Relaxed structures from a DFT study of these cases:
- HfCl4 adsorbed on a full inhibitor layer of aniline (bound by aniline + OH* → C6H6N* + H2O; 4.3 per nm²) on amorphous InGaZnO4 with 6.9 OH per nm²
- the reaction [C6H6N]* + HfCl4 → Cl* + [C6H6N]HfCl3 at a full inhibitor layer of aniline (bound by aniline + OH* → C6H6N* + H2O; 4.3 per nm²) on amorphous InGaZnO4 with 6.9 OH per nm²
- the reaction O-H* + HfCl4 → O-HfCl3* + HCl at a full inhibitor layer of aniline (bound by aniline + OH* → C6H6N* + H2O; 4.3 per nm²) on amorphous InGaZnO4 with 6.9 OH per nm²
- the reaction HfCl4 → HfCl3* + Cl* at a full inhibitor layer of aniline (bound by aniline + OH* → C6H6N* + H2O; 4.3 per nm²) on amorphous InGaZnO4 with 6.9 OH per nm²
- HfCl4 adsorbed on a full inhibitor layer of aniline (bound by aniline + OH* → C6H6N* + H2O; 4.3 per nm²), less one molecule per cell, on amorphous InGaZnO4 with 6.9 OH per nm²
- the reaction HfCl4 → HfCl3* + Cl* at a full inhibitor layer of aniline (bound by aniline + OH* → C6H6N* + H2O; 4.3 per nm²), less one molecule per cell, on amorphous InGaZnO4 with 6.9 OH per nm²
- the reaction [C6H6N]* + HfCl4 → Cl* + [C6H6N]HfCl3 at a full inhibitor layer of aniline (bound by aniline + OH* → C6H6N* + H2O; 4.3 per nm²), less one molecule per cell, on amorphous InGaZnO4 with 6.9 OH per nm²
- the reaction O-H* + HfCl4 → O-HfCl3* + HCl at a full inhibitor layer of aniline (bound by aniline + OH* → C6H6N* + H2O; 4.3 per nm²), less one molecule per cell, on amorphous InGaZnO4 with 6.9 OH per nm²

They can include metastable forms and reference structures, such as a clean host or a free molecule. Learned potentials proposed many of the starting structures, and made any amorphous part.

A slab (C24Cl4Ga12H34HfIn12N4O51Zn12), relaxed in r2SCAN+rVV10 with the first 49 atoms held:
154
Lattice="10.829 0 0 0.3179 10.7511 0 0 0 30" pbc="T T F"
H 6.159 1.301 6.038
H 9.985 6.903 6
O 6.706 1.677 6.732
H 1.831 8.44 6.737
O 10.09 6.826 6.95
O 8.868 9.608 7.05
H 6.772 5.285 7.134
O 2.513 8.651 7.381
H 3.297 10.146 7.561
Zn 3.717 7.121 7.902
Zn 6.086 3.032 8.03
O 6.423 4.947 7.963
O 2.601 5.678 8.016
In 7.698 0.346 8.124
Zn 0.766 6.134 8.088
Ga 9.493 8.29 8.071
O 3.888 10.652 8.162
O 5.386 7.717 8.442
O 4.489 2.702 9.114
O 0.259 7.92 9.051
O 1.716 3.176 9.243
Zn 1.709 9.127 9.236
Ga 4.83 9.322 9.173
O 7.258 2.042 9.269
In 2.622 1.39 9.402
H 9.552 5.044 9.396
O 10.501 5.272 9.447
O 6.345 10.305 9.376
O 8.415 7.617 9.45
In 3.377 4.463 9.578
In 6.727 6.307 9.645
O 9.246 10.389 9.787
O 0.994 0.127 9.881
O 3.435 8.629 10.243
In 5.629 1.426 10.6
O 8.09 4.944 10.619
O 4.987 5.459 10.582
Ga 10.218 0.599 10.681
O 9.913 2.411 10.734
Zn 8.079 2.971 10.749
In 10.23 7.105 10.838
In 7.68 9.351 10.783
In 0.573 3.853 10.89
O 3.678 0.929 11.12
O 2.184 5.177 11.183
Zn 4.381 7.154 11.381
O 6.287 7.765 11.385
O 6.467 2.804 11.964
Zn 2.419 8.977 11.968
O 0.533 8.55 11.888
O 6.549 0.063 11.981
O 1.544 2.31 12.247
O 10.405 5.534 12.185
Zn 5.677 4.573 12.281
Ga 8.688 4.972 12.437
O 9.972 0.366 12.519
O 8.738 8.308 12.476
Ga 2.949 1.206 12.868
O 3.308 7.356 12.889
Ga 7.088 7.52 13.062
Ga 10.212 9.373 13.092
O 8.939 3.316 13.2
O 7.172 5.702 13.19
In 2.289 5.453 13.251
O 2.997 10.15 13.354
In 6.591 1.292 13.596
In 10.77 2.135 13.584
O 4.25 4.632 13.631
O 4.461 1.703 13.888
Zn 4.154 8.646 14.116
O 6.038 8.367 14.279
O 0.985 4.093 14.461
O 1.099 6.708 14.539
O 1.568 1.298 14.826
Ga 4.782 3.308 14.769
O 10.65 9.683 14.855
O 7.846 10.733 14.932
O 6.642 2.985 14.975
Ga 8.435 3.445 15.015
H 1.695 7.359 14.984
Zn 1.798 10.173 15.102
O 9.664 2.121 15.428
O 9.064 5.109 15.459
O 2.806 8.53 15.54
Ga 0.167 5.455 15.617
Ga 6.932 9.303 15.631
H 4.902 5.766 15.891
Zn 9.13 0.353 15.97
In 1.711 2.84 16.147
O 8.25 8.101 16.101
Zn 10.276 8.467 16.284
N 3.886 3.316 16.469
H 2.877 8.283 16.47
H 4.684 9.234 16.645
N 5.435 9.906 16.597
Ga 8.568 6.372 16.808
H 6.529 1.374 16.877
C 4.517 5.664 16.905
O 10.381 6.719 16.928
H 4.257 2.499 16.969
O 1.208 4.664 16.994
C 3.999 4.454 17.348
H 5.062 7.66 17.47
Cl 0.986 9.67 17.604
C 5.045 0.035 17.659
C 5.871 1.169 17.713
H 0.743 4.666 17.844
C 4.556 6.754 17.778
H 8.648 1.571 17.908
N 9.015 0.62 17.967
O 1.616 1.674 17.997
H 6.581 5.53 18.041
H 2.416 1.125 18.122
N 7.532 5.819 18.214
Cl 9.824 3.349 18.392
H 8.294 8.856 18.356
C 3.51 4.354 18.653
H 3.795 9.724 18.706
C 4.457 10.586 18.72
C 5.868 2.002 18.824
H 6.54 2.856 18.848
H 3.079 3.421 18.997
C 8.445 0.048 19.142
C 4.046 6.663 19.064
Hf 0.04 1.157 19.199
C 8.316 9.482 19.241
H 9.894 6.514 19.285
C 3.516 5.451 19.496
C 7.926 5.664 19.535
H 4.086 7.515 19.731
C 4.138 0.683 19.826
C 5.015 1.759 19.896
C 9.19 6.073 19.984
H 6.055 4.793 20.141
H 8.651 1.922 20.232
C 8.437 0.853 20.301
C 7.042 5.101 20.468
H 3.107 5.352 20.495
H 7.471 7.986 20.51
C 7.85 8.998 20.454
H 3.441 0.491 20.634
Cl 1.002 10.158 20.699
H 5.022 2.406 20.764
Cl 0.742 2.638 20.954
C 9.55 5.919 21.312
C 8.016 0.34 21.524
H 10.533 6.245 21.631
C 7.876 9.788 21.602
C 7.414 4.953 21.798
C 8.67 5.359 22.234
H 8.029 0.98 22.397
H 6.708 4.52 22.499
H 7.527 9.383 22.543
H 8.96 5.239 23.269

A slab (C18ClGa12H28In12N3O51Zn12), relaxed in r2SCAN+rVV10 with the first 49 atoms held:
137
Lattice="10.829 0 0 0.3179 10.7511 0 0 0 30" pbc="T T F"
H 6.159 1.301 6.038
H 9.985 6.903 6
O 6.706 1.677 6.732
H 1.831 8.44 6.737
O 10.09 6.826 6.95
O 8.868 9.608 7.05
H 6.772 5.285 7.134
O 2.513 8.651 7.381
H 3.297 10.146 7.561
Zn 3.717 7.121 7.902
Zn 6.086 3.032 8.03
O 6.423 4.947 7.963
O 2.601 5.678 8.016
In 7.698 0.346 8.124
Zn 0.766 6.134 8.088
Ga 9.493 8.29 8.071
O 3.888 10.652 8.162
O 5.386 7.717 8.442
O 4.489 2.702 9.114
O 0.259 7.92 9.051
O 1.716 3.176 9.243
Zn 1.709 9.127 9.236
Ga 4.83 9.322 9.173
O 7.258 2.042 9.269
In 2.622 1.39 9.402
H 9.552 5.044 9.396
O 10.501 5.272 9.447
O 6.345 10.305 9.376
O 8.415 7.617 9.45
In 3.377 4.463 9.578
In 6.727 6.307 9.645
O 9.246 10.389 9.787
O 0.994 0.127 9.881
O 3.435 8.629 10.243
In 5.629 1.426 10.6
O 8.09 4.944 10.619
O 4.987 5.459 10.582
Ga 10.218 0.599 10.681
O 9.913 2.411 10.734
Zn 8.079 2.971 10.749
In 10.23 7.105 10.838
In 7.68 9.351 10.783
In 0.573 3.853 10.89
O 3.678 0.929 11.12
O 2.184 5.177 11.183
Zn 4.381 7.154 11.381
O 6.287 7.765 11.385
O 6.467 2.804 11.964
Zn 2.419 8.977 11.968
O 0.55 8.529 11.882
O 6.571 0.067 11.969
O 1.55 2.359 12.114
O 10.397 5.536 12.2
Zn 5.67 4.566 12.295
Ga 8.676 4.985 12.436
O 9.967 0.358 12.525
O 8.75 8.317 12.489
Ga 2.909 1.189 12.873
O 3.311 7.311 12.903
Ga 7.086 7.539 13.078
Ga 10.26 9.357 13.091
O 8.924 3.32 13.208
O 7.171 5.715 13.205
In 2.314 5.413 13.261
O 3.061 10.094 13.344
In 10.77 2.195 13.453
In 6.584 1.255 13.597
O 4.267 4.584 13.676
O 4.481 1.642 13.869
Zn 4.114 8.608 14.129
O 6.012 8.412 14.263
O 1.643 1.339 14.451
O 1.019 4.066 14.512
O 1.219 6.611 14.667
Ga 4.766 3.219 14.78
O 10.776 9.635 14.85
O 7.879 10.691 14.926
O 6.648 2.922 15.015
Ga 8.432 3.412 15.02
H 1.73 7.343 15.076
Zn 1.889 10.312 15.211
O 9.763 2.154 15.438
O 9.1 5.034 15.528
Ga 6.939 9.268 15.643
Zn 9.256 0.36 15.721
Ga 0.204 5.368 15.692
O 2.806 8.617 15.659
H 4.463 5.66 15.897
O 8.209 7.965 15.955
In 1.598 2.607 16.087
Zn 10.189 8.463 16.247
N 3.805 3.105 16.458
H 4.643 9.401 16.545
H 2.931 8.323 16.567
N 5.538 9.831 16.734
Ga 8.588 6.354 16.791
H 4.104 2.236 16.911
O 10.431 6.727 16.907
O 1.59 0.698 16.983
C 4.296 5.466 16.955
O 0.844 4.245 17.138
C 3.973 4.181 17.392
H 4.745 7.483 17.55
H 7.105 0.747 17.572
H 0.945 0.486 17.667
Cl 9.924 10.192 17.822
C 4.426 6.499 17.882
C 5.534 10.535 17.923
H 0.363 4.262 17.976
C 6.286 0.62 18.272
H 6.711 5.652 18.298
N 7.717 5.736 18.287
H 3.598 9.831 18.559
C 3.78 3.946 18.753
C 4.459 10.436 18.824
H 10.311 5.9 18.919
H 3.547 2.941 19.091
C 4.221 6.269 19.237
C 8.345 5.13 19.362
C 6.32 1.26 19.5
C 9.733 5.253 19.571
H 7.176 1.874 19.748
C 3.899 4.985 19.665
H 4.34 7.076 19.949
C 4.171 0.347 20.043
H 6.537 4.285 20.16
C 7.609 4.387 20.297
C 5.268 1.127 20.401
C 10.348 4.618 20.642
H 3.332 0.243 20.723
H 3.753 4.784 20.72
H 0.589 4.739 20.778
H 5.298 1.626 21.363
C 8.236 3.768 21.368
C 9.613 3.859 21.546
H 7.64 3.194 22.068
H 10.099 3.364 22.377
